Relaxed structures from a DFT study of the reaction Al(CH3)3* → Al(CH3)2* + CH3* on Mo(110) precovered with 5.3 Br per nm²

They can include metastable forms and reference structures, such as a clean host or a free molecule. Learned potentials proposed many of the starting structures, and made any amorphous part.

A slab (Br6Mo64), relaxed in rev-vdW-DF2 with the first 32 atoms held:
70
Lattice="10.9074 0 0 -3.6358 10.2836 0 0 0 25" pbc="T T F"
Mo 0 0 6
Mo 2.727 0 6
Mo 5.454 0 6
Mo 8.181 0 6
Mo -0.909 2.571 6
Mo 1.818 2.571 6
Mo 4.545 2.571 6
Mo 7.272 2.571 6
Mo -1.818 5.142 6
Mo 0.909 5.142 6
Mo 3.636 5.142 6
Mo 6.363 5.142 6
Mo -2.727 7.713 6
Mo 0 7.713 6
Mo 2.727 7.713 6
Mo 5.454 7.713 6
Mo 0.909 1.285 8.226
Mo 3.636 1.285 8.226
Mo 6.363 1.285 8.226
Mo 9.089 1.285 8.226
Mo 0 3.856 8.226
Mo 2.727 3.856 8.226
Mo 5.454 3.856 8.226
Mo 8.181 3.856 8.226
Mo -0.909 6.427 8.226
Mo 1.818 6.427 8.226
Mo 4.545 6.427 8.226
Mo 7.272 6.427 8.226
Mo -1.818 8.998 8.226
Mo 0.909 8.998 8.226
Mo 3.636 8.998 8.226
Mo 6.363 8.998 8.226
Mo 2.738 0.022 10.439
Mo 8.178 0.013 10.445
Mo 1.841 2.578 10.42
Mo -0.007 7.701 10.436
Mo -0.911 2.579 10.471
Mo 4.566 2.558 10.485
Mo 7.27 2.57 10.478
Mo -1.812 5.146 10.5
Mo 3.633 5.144 10.459
Mo 6.37 5.123 10.466
Mo 0.885 5.152 10.466
Mo -2.721 7.704 10.461
Mo 2.715 7.717 10.467
Mo 5.444 7.699 10.451
Mo -3.63 10.282 10.457
Mo 1.823 10.28 10.476
Mo 0.932 1.232 12.649
Mo 3.515 1.335 12.634
Mo 9.025 1.303 12.614
Mo 0.106 3.771 12.564
Mo 2.758 3.841 12.596
Mo 5.374 3.919 12.629
Mo 1.776 6.498 12.623
Mo 7.216 6.516 12.613
Mo -1.793 8.951 12.55
Mo 0.896 9.003 12.597
Mo 3.644 8.969 12.631
Mo 6.336 9.058 12.61
Mo 6.43 1.206 12.709
Mo 8.204 3.837 12.705
Mo 4.63 6.377 12.654
Mo -0.866 6.398 12.758
Br 3.327 7.274 14.745
Br -2.352 7.566 14.735
Br 4.64 0.252 14.756
Br 10.31 0.5 14.758
Br 6.592 3.141 14.769
Br -0.947 4.481 14.781
